Relaxed structures: P21/c Ba2TiO4(001) on Imma SiB3(110)

2 cells of Ba2TiO4(001) on 2 of SiB3(110), with [100] along [001]; the film is strained by +1.7% and −1.6% in the plane and +0.2% along its normal. The learned potential PET-MAD placed the film on the substrate, for up to three pairs of terminations. DFT then relaxed up to 6 Å on each side of the interface, with the rest of the substrate held and the rest of the film rigid, and the same atoms of each slab alone.

The interface (168 B, 32 Ba, 64 O, 56 Si and 16 Ti atoms), relaxed in r2SCAN+rVV10:
336
Lattice="6.1996 0 0 0 15.0688 0 0 0 60.48" pbc="T T F"
B 3.101 1.928 7.839
B 0.001 9.463 7.839
B 2.316 0.528 8.073
B 3.935 0.555 8.066
B 0.835 8.089 8.066
B 5.415 8.062 8.073
Si 0.012 3.077 8.405
Si 3.112 10.611 8.405
B 1.642 1.995 8.702
B 4.574 2.044 8.671
B 4.741 9.529 8.702
B 1.474 9.578 8.671
B 3.12 2.974 9.212
B 0.041 7.028 9.188
B 0.021 10.509 9.212
B 3.14 14.563 9.188
Si 2.719 4.936 9.283
Si 5.818 12.47 9.283
Si 0.414 5.079 9.374
Si 3.514 12.613 9.374
B 1.708 0.424 9.684
B 4.592 0.47 9.653
B 1.492 8.004 9.653
B 4.807 7.958 9.684
Si 3.153 7.031 10.126
Si 0.053 14.565 10.126
B 2.152 1.993 10.432
B 4.097 2.023 10.404
B 5.251 9.528 10.432
B 0.997 9.558 10.404
B 3.149 0.516 10.715
B 0.049 8.051 10.715
B 0.035 4.181 11.184
B 3.135 11.715 11.184
B 0.981 2.669 11.516
B 5.246 2.708 11.49
B 2.147 10.243 11.49
B 4.081 10.204 11.516
Si 3.107 5.145 11.701
Si 0.007 12.679 11.701
B 4.816 4.279 12.203
B 1.716 11.814 12.203
B 1.422 4.216 12.26
B 4.522 11.75 12.26
Si 0.409 7.19 12.553
Si 3.509 14.724 12.553
B 6.187 1.797 12.726
B 0.021 5.193 12.707
B 3.087 9.331 12.726
B 3.121 12.727 12.707
Si 2.724 7.328 12.834
Si 5.824 14.863 12.834
B 1.388 2.717 13.233
B 4.781 2.771 13.197
B 1.681 10.306 13.197
B 4.488 10.252 13.233
Si 3.084 1.88 13.79
Si 6.184 9.415 13.79
B 0.963 4.289 13.944
B 5.237 4.322 13.922
B 4.062 11.823 13.944
B 2.137 11.857 13.922
B 6.184 2.831 14.27
B 3.084 10.366 14.27
B 3.084 6.473 14.636
B 6.184 14.008 14.636
B 2.137 4.982 14.984
B 4.062 5.015 14.962
B 0.963 12.55 14.962
B 5.237 12.517 14.984
Si 6.184 7.424 15.116
Si 3.084 14.958 15.116
B 1.681 6.533 15.709
B 4.488 6.587 15.673
B 1.388 14.121 15.673
B 4.781 14.067 15.709
Si 5.806 1.958 16.064
Si 2.706 9.492 16.064
B 3.116 4.119 16.204
B 3.084 7.5 16.178
B 0.016 11.654 16.204
B 6.184 15.034 16.178
Si 3.494 2.127 16.318
Si 0.394 9.661 16.318
B 1.712 5.032 16.709
B 4.519 5.086 16.673
B 1.419 12.621 16.673
B 4.812 12.566 16.709
Si 0.016 4.195 17.266
Si 3.116 11.73 17.266
B 2.137 6.604 17.42
B 4.062 6.637 17.398
B 5.237 14.138 17.42
B 0.963 14.171 17.398
B 3.116 5.146 17.746
B 0.016 12.68 17.746
B 3.116 1.254 18.112
B 0.016 8.788 18.112
B 5.237 7.33 18.438
B 2.137 14.865 18.438
B 0.963 7.297 18.46
B 4.062 14.831 18.46
Si 0.016 2.204 18.592
Si 3.116 9.739 18.592
B 1.712 1.367 19.149
B 4.812 8.902 19.149
B 4.519 1.313 19.185
B 1.419 8.848 19.185
Si 3.494 4.273 19.54
Si 0.394 11.807 19.54
B 3.116 2.28 19.654
B 6.184 6.434 19.68
B 0.016 9.815 19.654
B 3.084 13.968 19.68
Si 5.806 4.441 19.794
Si 2.706 11.976 19.794
B 4.781 7.401 20.149
B 1.681 14.935 20.149
B 1.388 7.347 20.185
B 4.488 14.881 20.185
Si 3.084 6.51 20.742
Si 6.184 14.044 20.742
B 2.137 1.417 20.873
B 4.062 1.384 20.896
B 0.963 8.919 20.896
B 5.237 8.952 20.873
B 6.184 7.461 21.222
B 3.084 14.995 21.222
B 6.184 3.568 21.588
B 3.084 11.103 21.588
B 0.963 2.111 21.914
B 5.237 2.077 21.936
B 2.137 9.612 21.936
B 4.062 9.645 21.914
Si 3.084 4.519 22.068
Si 6.184 12.053 22.068
B 1.388 3.682 22.625
B 4.488 11.217 22.625
B 4.781 3.628 22.661
B 1.681 11.162 22.661
Si 5.806 6.588 23.016
Si 2.706 14.122 23.016
B 6.184 4.595 23.13
B 3.084 12.13 23.13
B 0.016 1.214 23.156
B 3.116 8.749 23.156
Si 3.494 6.756 23.27
Si 0.394 14.291 23.27
B 1.419 2.182 23.625
B 4.519 9.716 23.625
B 4.812 2.127 23.661
B 1.712 9.662 23.661
Si 3.116 1.29 24.218
Si 0.016 8.825 24.218
B 0.963 3.732 24.349
B 4.062 11.267 24.349
B 5.237 3.699 24.372
B 2.137 11.233 24.372
B 0.016 2.241 24.698
B 3.116 9.776 24.698
B 3.116 5.883 25.064
B 0.016 13.418 25.064
B 2.137 4.425 25.39
B 4.062 4.392 25.412
B 0.963 11.926 25.412
B 5.237 11.96 25.39
Si 0.016 6.834 25.544
Si 3.116 14.368 25.544
B 1.712 5.997 26.101
B 4.812 13.531 26.101
B 4.512 5.945 26.153
B 1.412 13.479 26.154
Si 0.368 1.377 26.512
Si 3.46 8.912 26.505
B 3.078 3.521 26.624
B 3.105 6.916 26.632
B 6.175 11.055 26.621
B 0.004 14.449 26.634
Si 2.691 1.525 26.785
Si 5.779 9.06 26.781
B 4.484 4.433 27.136
B 1.673 4.488 27.072
B 1.382 11.965 27.134
B 4.769 12.024 27.064
Si 3.09 11.093 27.623
Si 6.192 3.578 27.659
B 2.119 6.025 27.84
B 5.217 13.557 27.844
B 4.034 5.99 27.868
B 0.936 13.525 27.869
B 6.156 12.041 28.149
B 3.062 4.508 28.154
B 3.053 0.642 28.601
B 6.139 8.173 28.593
B 0.914 6.707 28.923
B 5.21 6.668 28.949
B 4.021 14.234 28.94
B 2.106 14.22 28.957
Si 6.14 1.658 29.202
Si 3.028 9.177 29.227
B 1.613 0.692 29.691
B 4.478 0.723 29.683
B 4.707 8.208 29.697
B 1.359 8.26 29.662
Si 5.817 11.203 29.936
Si 2.757 3.674 29.958
Si 3.426 11.308 29.987
B 3.048 1.647 30.125
Si 0.439 3.757 30.071
B 6.177 5.737 30.131
B 6.14 9.184 30.126
B 3.052 13.286 30.148
B 1.432 6.718 30.638
B 4.731 6.654 30.679
B 1.602 14.211 30.673
B 4.513 14.239 30.672
Si 3.071 5.697 31.169
Si 6.147 13.214 31.169
B 3.829 0.63 31.307
B 2.237 0.656 31.327
B 5.387 8.132 31.299
B 0.785 8.211 31.328
B 6.194 6.653 31.673
B 3.054 14.195 31.689
Ba 4.783 3.215 32.622
Ba 4.516 10.743 32.823
O 3.074 5.471 32.929
O 6.099 12.981 32.93
O 0.037 6.015 33.004
O 3.005 13.594 33.043
Ti 1.462 5.136 33.807
Ti 1.524 12.7 33.776
O 1.862 10.997 34.074
Ba 1.631 0.987 34.229
O 1.043 3.469 34.168
Ba 1.501 8.474 34.195
O 5.229 1.11 34.29
O 5.147 8.664 34.356
O 4.223 3.661 35.357
O 1.657 5.984 35.397
Ba 4.478 6.175 35.361
O 1.318 13.503 35.386
Ba 4.662 13.753 35.398
O 4.508 11.248 35.526
Ti 4.798 1.999 35.792
Ti 4.814 9.516 35.904
O 3.313 1.123 36.381
O 3.279 8.735 36.461
O 0.009 1.825 36.944
Ba 1.908 3.672 36.988
O 0.083 9.281 36.953
Ba 1.931 11.218 36.966
Ba 1.669 7.429 38.037
Ba 1.669 14.963 38.037
O 3.521 5.46 38.154
O 3.521 12.994 38.154
O 0.287 4.979 38.678
O 0.287 12.513 38.678
Ba 5.101 2.478 39.341
Ti 4.941 5.768 39.256
Ba 5.101 10.013 39.341
Ti 4.941 13.303 39.256
O 2.403 2.276 39.366
O 5.252 7.513 39.442
O 2.403 9.81 39.366
O 5.252 15.047 39.442
O 1.768 7.321 40.811
O 1.768 14.855 40.811
Ba 1.915 4.821 40.921
O 4.61 5.033 40.899
Ba 1.915 12.355 40.921
O 4.61 12.567 40.899
Ti 2.072 1.53 41.004
Ti 2.072 9.065 41.004
O 0.524 2.31 41.59
O 0.524 9.845 41.59
O 3.49 1.842 42.108
O 3.49 9.376 42.108
Ba 5.347 7.407 42.224
Ba 5.347 14.941 42.224
Ba 5.088 3.64 43.288
Ba 5.088 11.175 43.288
O 0.746 5.609 43.4
O 0.746 13.143 43.4
O 3.709 6.09 43.93
O 3.709 13.624 43.93
Ti 2.162 5.301 44.508
Ti 2.162 12.836 44.508
Ba 2.316 1.057 44.591
O 5.822 1.261 44.617
Ba 2.316 8.591 44.591
O 5.822 8.796 44.617
O 2.47 3.557 44.693
O 2.47 11.091 44.693
O 5.183 3.749 46.066
O 1.826 6.038 46.148
O 5.183 11.284 46.066
O 1.826 13.573 46.148
Ba 5.331 6.249 46.171
Ba 5.331 13.784 46.171
Ti 5.489 2.005 46.255
Ti 5.489 9.539 46.255
O 3.939 1.224 46.834
O 3.939 8.758 46.834
O 0.707 1.693 47.361
O 0.707 9.228 47.361
Ba 2.56 3.662 47.474
Ba 2.56 11.197 47.474
Ba 2.304 7.436 48.53
Ba 2.304 14.971 48.53
O 4.211 5.461 48.787
O 4.211 12.996 48.787
O 0.97 5.014 49.261
O 0.97 12.549 49.261
O 2.995 2.187 49.779
Ti 5.66 5.897 49.824
O 2.995 9.721 49.779
Ti 5.66 13.431 49.824
O 6.028 0.119 49.937
Ba 5.748 2.624 49.938
O 6.028 7.653 49.937
Ba 5.748 10.158 49.938
Ba 2.715 4.74 51.375
Ba 2.715 12.275 51.375
Ti 2.802 1.489 51.473
O 5.309 5.367 51.499
Ti 2.802 9.023 51.473
O 5.309 12.901 51.499
O 2.406 7.24 51.571
O 2.406 14.775 51.571
O 1.353 2.36 52.092
O 1.353 9.895 52.092
O 4.37 1.961 52.208
O 4.37 9.495 52.208
Ba 6.086 0.196 52.614
Ba 6.086 7.73 52.614

The strained slab of P21/c Ba2TiO4(001) alone (32 Ba, 64 O and 16 Ti atoms), relaxed in r2SCAN+rVV10:
112
Lattice="6.1996 0 0 0 15.0688 0 0 0 33.6" pbc="T T F"
Ba 4.328 3.978 6.96
Ba 4.328 11.512 6.96
O 6.042 5.758 7.335
O 6.041 13.291 7.335
O 2.865 6.157 7.482
O 2.865 13.691 7.482
O 1.812 3.511 7.987
O 1.812 11.045 7.989
O 5.092 1.621 8.056
Ti 1.406 5.288 8.087
O 5.091 9.155 8.056
Ti 1.405 12.822 8.087
Ba 1.499 0.992 8.232
Ba 1.499 8.527 8.233
O 4.397 3.9 9.621
Ba 4.657 6.407 9.635
O 4.397 11.434 9.622
Ba 4.657 13.941 9.634
Ti 4.758 2.144 9.735
Ti 4.758 9.678 9.735
O 1.211 5.982 9.784
O 1.21 13.517 9.784
O 3.249 1.266 10.306
O 3.249 8.8 10.306
O 0.021 1.7 10.752
O 0.021 9.234 10.752
Ba 1.908 3.692 11.031
Ba 1.907 11.227 11.03
Ba 1.651 7.451 12.08
Ba 1.651 14.985 12.08
O 3.503 5.481 12.197
O 3.503 13.016 12.197
O 0.269 5.001 12.721
O 0.269 12.535 12.721
Ti 4.923 5.79 13.299
Ti 4.923 13.324 13.299
O 2.385 2.297 13.409
Ba 5.083 2.5 13.384
O 2.385 9.832 13.409
Ba 5.083 10.035 13.384
O 5.234 0 13.485
O 5.234 7.535 13.485
O 4.592 5.054 14.942
O 1.75 7.342 14.854
O 4.592 12.589 14.942
O 1.75 14.877 14.854
Ti 2.054 1.552 15.047
Ba 1.896 4.842 14.964
Ti 2.054 9.086 15.047
Ba 1.896 12.377 14.964
O 0.506 2.332 15.633
O 0.506 9.867 15.633
O 3.472 1.863 16.151
O 3.472 9.398 16.151
Ba 5.329 7.429 16.267
Ba 5.329 14.963 16.267
Ba 5.069 3.662 17.331
Ba 5.069 11.197 17.331
O 0.728 5.631 17.443
O 0.728 13.165 17.443
O 3.691 6.112 17.973
O 3.691 13.646 17.973
Ba 2.298 1.079 18.634
Ti 2.144 5.323 18.551
Ba 2.298 8.613 18.634
Ti 2.144 12.858 18.551
O 5.803 1.283 18.66
O 2.452 3.578 18.736
O 5.803 8.817 18.66
O 2.452 11.113 18.736
O 5.165 3.771 20.109
O 5.165 11.305 20.109
O 1.808 6.06 20.191
Ba 5.312 6.271 20.214
O 1.808 13.594 20.191
Ba 5.312 13.805 20.214
Ti 5.471 2.027 20.298
Ti 5.471 9.561 20.298
O 3.921 1.245 20.878
O 3.921 8.78 20.878
O 0.688 1.715 21.404
O 0.688 9.25 21.404
Ba 2.542 3.684 21.517
Ba 2.542 11.218 21.517
Ba 2.285 7.458 22.573
Ba 2.285 14.993 22.573
O 4.193 5.483 22.83
O 4.193 13.018 22.83
O 0.952 5.036 23.304
O 0.952 12.571 23.304
O 2.977 2.208 23.822
O 2.977 9.743 23.822
Ti 5.642 5.919 23.867
Ti 5.642 13.453 23.867
O 6.01 0.141 23.98
Ba 5.73 2.645 23.981
O 6.01 7.675 23.98
Ba 5.73 10.18 23.981
Ba 2.697 4.762 25.418
Ba 2.697 12.296 25.418
Ti 2.784 1.51 25.516
O 5.291 5.388 25.542
Ti 2.784 9.045 25.516
O 5.291 12.923 25.542
O 2.388 7.262 25.614
O 2.388 14.797 25.614
O 1.335 2.382 26.135
O 1.335 9.916 26.135
O 4.351 1.982 26.251
O 4.351 9.517 26.251
Ba 6.068 0.218 26.657
Ba 6.068 7.752 26.657
